Relaxed structures from a DFT study of the ligand transfer F* + GaCl3 → Cl* + GaFCl2, which hands Cl to a top Zn atom (originally bonded to 4 F and 1 O) on fluorinated wurtzite ZnO(10-10), with 11.9 F per nm²

They can include metastable forms and reference structures, such as a clean host or a free molecule. Learned potentials proposed many of the starting structures, and made any amorphous part.

A slab (Cl3F32GaO48Zn64), relaxed in r2SCAN+rVV10 with the first 72 atoms held:
148
Lattice="12.232 0 0 -5.4269 10.9622 0 0 0 30" pbc="T T F"
F 7.604 2.604 6
F 3.189 5.344 6
F -1.225 8.085 6
F 6.592 10.825 6
F 5.708 0.108 6.566
F 1.293 2.848 6.566
F 9.11 5.589 6.566
F 4.696 8.329 6.566
Zn 0.763 1.065 7.164
Zn 8.58 3.806 7.164
Zn 4.166 6.546 7.164
Zn -0.249 9.287 7.164
Zn 6.806 1.475 7.353
Zn 2.391 4.216 7.353
Zn -2.023 6.957 7.353
Zn 5.794 9.697 7.353
O 2.419 0.333 7.753
O 10.237 3.073 7.753
O 5.822 5.814 7.753
O 1.407 8.554 7.753
F 8.484 0.379 7.923
F 4.069 3.119 7.923
F -0.345 5.86 7.923
F 7.472 8.6 7.923
O 11.643 0.29 8.563
Zn 10.093 1.431 8.645
O 7.228 3.031 8.563
Zn 5.678 4.171 8.645
O 2.813 5.771 8.563
Zn 1.264 6.912 8.645
O -1.601 8.512 8.563
Zn -3.151 9.652 8.645
Zn 3.641 1.34 8.679
Zn -0.774 4.081 8.679
Zn 7.043 6.822 8.679
Zn 2.629 9.562 8.679
F 5.519 0.695 8.988
F 1.105 3.436 8.988
F 8.922 6.176 8.988
F 4.507 8.917 8.988
Zn 12.2 0.006 10.413
Zn 7.785 2.747 10.413
Zn 3.371 5.487 10.413
Zn -1.044 8.228 10.413
O 9.46 1.704 10.505
O 5.045 4.444 10.505
O 0.63 7.185 10.505
O -3.784 9.925 10.505
O 3.331 1.725 10.573
O -1.083 4.466 10.573
O 6.734 7.206 10.573
O 2.319 9.947 10.573
Zn 6.114 0.017 10.766
Zn 1.699 2.757 10.766
Zn -2.716 5.498 10.766
Zn 5.102 8.238 10.766
Zn 9.171 0.023 11.44
Zn 10.832 2.724 11.447
Zn 4.756 2.763 11.44
Zn 0.342 5.504 11.44
Zn 6.417 5.465 11.447
Zn -4.073 8.244 11.44
Zn 2.002 8.205 11.447
Zn -2.412 10.946 11.447
O 0.27 1.677 11.48
O 6.446 1.766 11.519
O 8.087 4.417 11.48
O 2.031 4.507 11.519
O -2.384 7.247 11.519
O 3.673 7.158 11.48
O -0.742 9.898 11.48
O 5.433 9.988 11.519
O 2.464 0.276 13.309
O 8.657 0.382 13.309
Zn 0.808 1.337 13.348
O 4.2 3.076 13.286
Zn 8.619 4.071 13.338
O -0.167 5.872 13.327
Zn 4.206 6.803 13.35
O 1.477 8.539 13.333
O 7.646 8.576 13.313
Zn -0.2 9.58 13.348
Zn 6.987 1.413 13.376
O 10.309 3.05 13.356
Zn 2.571 4.167 13.386
O 5.887 5.751 13.356
Zn -1.832 6.916 13.371
Zn 5.994 9.635 13.37
Zn 3.87 1.364 14.097
Zn -0.495 4.13 14.089
Zn 7.3 6.848 14.104
Zn 2.935 9.582 14.055
O 5.55 0.371 14.228
O 1.138 3.088 14.222
O 8.97 5.821 14.209
O 4.574 8.553 14.212
O 11.683 0.339 14.331
O 7.266 3.089 14.342
O 2.844 5.834 14.334
O -1.557 8.581 14.321
Zn 10.005 1.36 14.396
Zn 5.547 4.061 14.386
Zn 1.186 6.874 14.411
Zn -3.253 9.59 14.395
F 2.284 10.193 15.842
F 3.014 1.521 15.88
F 6.777 7.462 15.926
F -1.007 4.754 15.967
Zn 5.862 0.011 16.117
Zn 1.43 2.725 16.117
O 4.71 4.059 16.094
Zn 9.296 5.485 16.069
Zn 4.929 8.159 16.105
Zn 0.089 0.065 16.19
O 9.387 1.604 16.229
Zn 7.881 2.833 16.181
Zn 3.545 5.514 16.209
O 0.616 7.237 16.248
Zn -0.935 8.382 16.186
O -3.802 9.887 16.227
F -2.519 7.26 16.821
F 1.808 4.501 16.876
F 5.257 9.967 16.873
O 0.161 1.744 17.047
F 6.398 1.716 16.982
O 3.64 7.196 16.994
O -0.803 10.016 17.078
O 8.316 4.377 17.16
Zn 8.961 0.047 17.426
Zn 0.272 5.698 17.424
Zn -2.426 10.914 17.538
Zn 10.687 2.297 17.604
Zn 4.805 2.947 17.6
Zn 2.017 7.962 17.605
Zn -4.053 8.47 17.562
F 3.66 1.649 18.34
F 2.464 9.699 18.305
Zn 7.279 5.147 18.537
F 7.283 7.075 18.488
F 9.711 1.172 18.823
F 1.172 6.693 18.809
F -3.474 9.864 18.791
F 5.749 4.074 18.862
Cl -0.897 4.234 18.896
Cl -1.842 7.478 19.897
F 8.454 4.925 20.134
Ga -2.096 5.479 20.547
Cl -1.484 4.701 22.393

A slab (Cl3F32GaO48Zn64), relaxed in r2SCAN+rVV10 with the first 72 atoms held:
148
Lattice="12.232 0 0 -5.4269 10.9622 0 0 0 30" pbc="T T F"
F 7.604 2.604 6
F 3.189 5.344 6
F -1.225 8.085 6
F 6.592 10.825 6
F 5.708 0.108 6.566
F 1.293 2.848 6.566
F 9.11 5.589 6.566
F 4.696 8.329 6.566
Zn 0.763 1.065 7.164
Zn 8.58 3.806 7.164
Zn 4.166 6.546 7.164
Zn -0.249 9.287 7.164
Zn 6.806 1.475 7.353
Zn 2.391 4.216 7.353
Zn -2.023 6.957 7.353
Zn 5.794 9.697 7.353
O 2.419 0.333 7.753
O 10.237 3.073 7.753
O 5.822 5.814 7.753
O 1.407 8.554 7.753
F 8.484 0.379 7.923
F 4.069 3.119 7.923
F -0.345 5.86 7.923
F 7.472 8.6 7.923
O 11.643 0.29 8.563
Zn 10.093 1.431 8.645
O 7.228 3.031 8.563
Zn 5.678 4.171 8.645
O 2.813 5.771 8.563
Zn 1.264 6.912 8.645
O -1.601 8.512 8.563
Zn -3.151 9.652 8.645
Zn 3.641 1.34 8.679
Zn -0.774 4.081 8.679
Zn 7.043 6.822 8.679
Zn 2.629 9.562 8.679
F 5.519 0.695 8.988
F 1.105 3.436 8.988
F 8.922 6.176 8.988
F 4.507 8.917 8.988
Zn 12.2 0.006 10.413
Zn 7.785 2.747 10.413
Zn 3.371 5.487 10.413
Zn -1.044 8.228 10.413
O 9.46 1.704 10.505
O 5.045 4.444 10.505
O 0.63 7.185 10.505
O -3.784 9.925 10.505
O 3.331 1.725 10.573
O -1.083 4.466 10.573
O 6.734 7.206 10.573
O 2.319 9.947 10.573
Zn 6.114 0.017 10.766
Zn 1.699 2.757 10.766
Zn -2.716 5.498 10.766
Zn 5.102 8.238 10.766
Zn 9.171 0.023 11.44
Zn 10.832 2.724 11.447
Zn 4.756 2.763 11.44
Zn 0.342 5.504 11.44
Zn 6.417 5.465 11.447
Zn -4.073 8.244 11.44
Zn 2.002 8.205 11.447
Zn -2.412 10.946 11.447
O 0.27 1.677 11.48
O 6.446 1.766 11.519
O 8.087 4.417 11.48
O 2.031 4.507 11.519
O -2.384 7.247 11.519
O 3.673 7.158 11.48
O -0.742 9.898 11.48
O 5.433 9.988 11.519
O 8.669 0.394 13.308
Zn 0.808 1.29 13.332
O 10.291 3.008 13.318
O 4.242 3.111 13.324
Zn 8.597 4.02 13.317
O 5.892 5.769 13.348
O -0.162 5.884 13.298
Zn 4.233 6.84 13.346
O 1.468 8.531 13.337
O 7.656 8.633 13.317
O 2.489 0.282 13.36
Zn 6.959 1.382 13.382
Zn 2.575 4.148 13.378
Zn -1.848 6.897 13.371
Zn -0.22 9.568 13.354
Zn 5.991 9.67 13.401
Zn -0.497 4.115 13.961
Zn 7.333 6.864 14.025
Zn 3.885 1.387 14.127
O 8.943 5.78 14.134
Zn 2.899 9.6 14.06
O 1.114 3.048 14.176
O 4.556 8.596 14.219
O 5.526 0.345 14.256
O 7.23 3.07 14.311
O 2.898 5.817 14.302
O -1.608 8.584 14.284
Zn 10.033 1.349 14.394
Zn 5.553 4.112 14.448
Zn 1.217 6.832 14.391
O 11.747 0.347 14.466
Zn -3.278 9.611 14.498
F -1.106 4.605 15.758
F 6.73 7.548 15.804
F 2.331 10.333 15.822
F 3.2 2.057 15.894
Zn 9.256 5.285 15.985
Zn 7.865 2.723 16.127
Zn 1.355 2.761 16.065
Zn -0.963 8.218 16.096
Zn 4.862 8.216 16.126
O 9.495 1.668 16.23
Zn 3.506 5.557 16.195
O 0.608 7.13 16.198
Zn 0.384 10.933 16.169
O 5.03 4.38 16.323
Zn 0.132 0.095 16.355
O -3.784 9.869 16.395
F 1.696 4.625 16.524
F -2.575 7.098 16.553
F 6.309 1.737 16.838
F 5.302 9.996 16.931
O 3.568 7.248 16.993
O 8.18 4.308 17.103
O -0.618 9.734 17.107
O 0.225 1.849 17.325
Zn 8.992 0.091 17.425
Zn 0.162 5.652 17.425
Zn 8.086 8.158 17.403
Zn 4.575 2.849 17.601
Zn 1.899 7.977 17.596
Zn 10.503 2.64 17.672
Zn 6.503 5.054 17.664
Zn -2.244 10.324 17.915
F 4.025 1.126 18.184
F -1.032 4.368 18.179
F 6.908 6.866 18.205
F 2.493 9.704 18.252
F -2.778 8.573 18.67
F 9.65 1.29 18.772
F 0.991 6.738 18.779
F 5.649 3.846 18.872
Cl 2.522 3.529 19.042
Ga 0.915 2.024 19.115
Cl -3.905 10.946 19.588
Cl -0.544 2.623 20.538

A slab (Cl3F32GaO48Zn64), relaxed in r2SCAN+rVV10 with the first 72 atoms held:
148
Lattice="12.232 0 0 -5.4269 10.9622 0 0 0 30" pbc="T T F"
F 7.604 2.604 6
F 3.189 5.344 6
F -1.225 8.085 6
F 6.592 10.825 6
F 5.708 0.108 6.566
F 1.293 2.848 6.566
F 9.11 5.589 6.566
F 4.696 8.329 6.566
Zn 0.763 1.065 7.164
Zn 8.58 3.806 7.164
Zn 4.166 6.546 7.164
Zn -0.249 9.287 7.164
Zn 6.806 1.475 7.353
Zn 2.391 4.216 7.353
Zn -2.023 6.957 7.353
Zn 5.794 9.697 7.353
O 2.419 0.333 7.753
O 10.237 3.073 7.753
O 5.822 5.814 7.753
O 1.407 8.554 7.753
F 8.484 0.379 7.923
F 4.069 3.119 7.923
F -0.345 5.86 7.923
F 7.472 8.6 7.923
O 11.643 0.29 8.563
Zn 10.093 1.431 8.645
O 7.228 3.031 8.563
Zn 5.678 4.171 8.645
O 2.813 5.771 8.563
Zn 1.264 6.912 8.645
O -1.601 8.512 8.563
Zn -3.151 9.652 8.645
Zn 3.641 1.34 8.679
Zn -0.774 4.081 8.679
Zn 7.043 6.822 8.679
Zn 2.629 9.562 8.679
F 5.519 0.695 8.988
F 1.105 3.436 8.988
F 8.922 6.176 8.988
F 4.507 8.917 8.988
Zn 12.2 0.006 10.413
Zn 7.785 2.747 10.413
Zn 3.371 5.487 10.413
Zn -1.044 8.228 10.413
O 9.46 1.704 10.505
O 5.045 4.444 10.505
O 0.63 7.185 10.505
O -3.784 9.925 10.505
O 3.331 1.725 10.573
O -1.083 4.466 10.573
O 6.734 7.206 10.573
O 2.319 9.947 10.573
Zn 6.114 0.017 10.766
Zn 1.699 2.757 10.766
Zn -2.716 5.498 10.766
Zn 5.102 8.238 10.766
Zn 9.171 0.023 11.44
Zn 10.832 2.724 11.447
Zn 4.756 2.763 11.44
Zn 0.342 5.504 11.44
Zn 6.417 5.465 11.447
Zn -4.073 8.244 11.44
Zn 2.002 8.205 11.447
Zn -2.412 10.946 11.447
O 0.27 1.677 11.48
O 6.446 1.766 11.519
O 8.087 4.417 11.48
O 2.031 4.507 11.519
O -2.384 7.247 11.519
O 3.673 7.158 11.48
O -0.742 9.898 11.48
O 5.433 9.988 11.519
O 2.485 0.313 13.335
O 8.625 0.348 13.286
Zn 0.796 1.326 13.339
O 4.251 3.146 13.318
O -0.161 5.839 13.335
Zn 4.219 6.818 13.345
O 1.464 8.522 13.3
O 7.638 8.612 13.299
Zn -0.196 9.572 13.344
Zn 6.989 1.431 13.389
O 10.293 3.011 13.365
Zn 8.601 4.054 13.352
Zn 2.569 4.16 13.388
O 5.89 5.766 13.352
Zn -1.816 6.899 13.362
Zn 5.967 9.643 13.377
Zn 7.331 6.851 14.031
Zn 3.931 1.386 14.051
Zn -0.518 4.097 14.088
Zn 2.877 9.599 14.101
O 5.561 0.347 14.221
O 1.127 3.065 14.229
O 8.983 5.824 14.188
O 4.541 8.579 14.215
O 2.864 5.832 14.335
O -1.574 8.575 14.299
O 11.681 0.349 14.361
Zn 9.957 1.322 14.414
O 7.262 3.087 14.358
Zn 1.202 6.881 14.361
Zn -3.253 9.6 14.383
Zn 5.585 4.103 14.475
F 3.368 2.023 15.844
F 6.74 7.481 15.825
F 2.018 9.77 15.872
F -1.074 4.737 15.959
Zn 5.839 0.005 16.131
O 9.114 1.27 16.12
Zn 1.491 2.66 16.092
Zn 9.242 5.466 16.071
Zn 4.879 8.181 16.095
Zn 0.076 0.051 16.188
Zn 7.946 2.73 16.245
Zn 3.513 5.569 16.213
O 0.6 7.3 16.185
Zn -1.003 8.4 16.165
O -3.792 9.856 16.226
O 5.032 4.414 16.339
F 1.809 4.527 16.645
F 6.223 1.76 16.884
F -2.521 7.218 16.884
O 8.095 4.417 17.02
O 3.608 7.244 17.033
F 5.408 9.879 16.969
O -0.842 10.004 17.098
O 0.523 1.572 17.222
Zn 0.25 5.709 17.165
Zn 1.986 8.133 17.457
Zn 8.017 8.341 17.458
Zn 9.229 0.121 17.597
Zn 4.621 2.877 17.596
Zn -2.516 10.749 17.635
Zn 6.463 5.154 17.656
F 3.464 1.531 18.314
F 6.986 6.934 18.258
F 2.642 9.767 18.335
F -0.174 4.444 18.602
F 1.063 6.675 18.746
F 5.78 3.796 18.843
F -3.543 9.568 18.803
F 10.321 1.063 18.888
Zn -0.248 2.005 18.855
Cl 3.086 4.603 19.516
Ga 1.024 4.981 20.02
Cl 0.495 2.707 20.787
Cl 0.212 6.057 21.638
